Relaxed crystal structures

ZnGa2SnAs4 (I-4), relaxed in HSE06:
{"group": "I-4", "cell": {"a": 5.784, "c": 11.546}, "sites": [["Ga", "2a", 0, 0, 0], ["Ga", "2c", 0, 0.5, 0.25], ["Zn", "2d", 0, 0.5, 0.75], ["Sn", "2b", 0, 0, 0.5], ["As", "8g", 0.2387, 0.2396, 0.1307]]}

ZnGa2SnAs4 (I-42m), relaxed in HSE06:
{"group": "I-42m", "cell": {"a": 5.778, "c": 11.594}, "sites": [["Zn", "2a", 0, 0, 0], ["Sn", "2b", 0, 0, 0.5], ["Ga", "4d", 0, 0.5, 0.25], ["As", "8i", 0.2394, 0.2394, 0.1295]]}

ZnInGaGeAs4 (I-4), relaxed in HSE06:
{"group": "I-4", "cell": {"a": 5.809, "c": 11.453}, "sites": [["Zn", "2a", 0, 0, 0], ["Ge", "2b", 0, 0, 0.5], ["Ga", "2c", 0, 0.5, 0.25], ["In", "2d", 0, 0.5, 0.75], ["As", "8g", 0.2411, 0.2653, 0.1197]]}

ZnInAlGeSb4 (I-4), relaxed in HSE06:
{"group": "I-4", "cell": {"a": 6.252, "c": 12.412}, "sites": [["Zn", "2a", 0, 0, 0], ["Ge", "2b", 0, 0, 0.5], ["Al", "2c", 0, 0.5, 0.25], ["In", "2d", 0, 0.5, 0.75], ["Sb", "8g", 0.2408, 0.261, 0.1201]]}

ZnGaSnAs3 (C2221), relaxed in HSE06:
{"group": "C222_1", "cell": {"a": 17.498, "b": 5.808, "c": 5.815}, "sites": [["Ga", "4a", 0.2496, 0, 0], ["Zn", "4a", 0.586, 0, 0], ["Sn", "4a", 0.9154, 0, 0], ["As", "4b", 0, 0.2727, 0.25], ["As", "8c", 0.1706, 0.7396, 0.2413]]}

ZnInGaGeAs4 (Pc), relaxed in HSE06:
{"group": "Pn", "cell": {"a": 8.186, "b": 7.026, "c": 6.71, "beta": 90.02}, "sites": [["Zn", "2a", 0, 0.1671, 0], ["Ga", "2a", 0.4968, 0.1734, -0.0019], ["Ge", "2a", 0.2491, 0.6727, -0.0026], ["In", "2a", 0.7482, 0.6599, -0.0026], ["As", "2a", 0.9857, 0.1563, 0.3693], ["As", "2a", 0.5115, 0.1615, 0.3667], ["As", "2a", 0.2489, 0.6905, 0.3619], ["As", "2a", 0.7478, 0.6586, 0.3913]]}
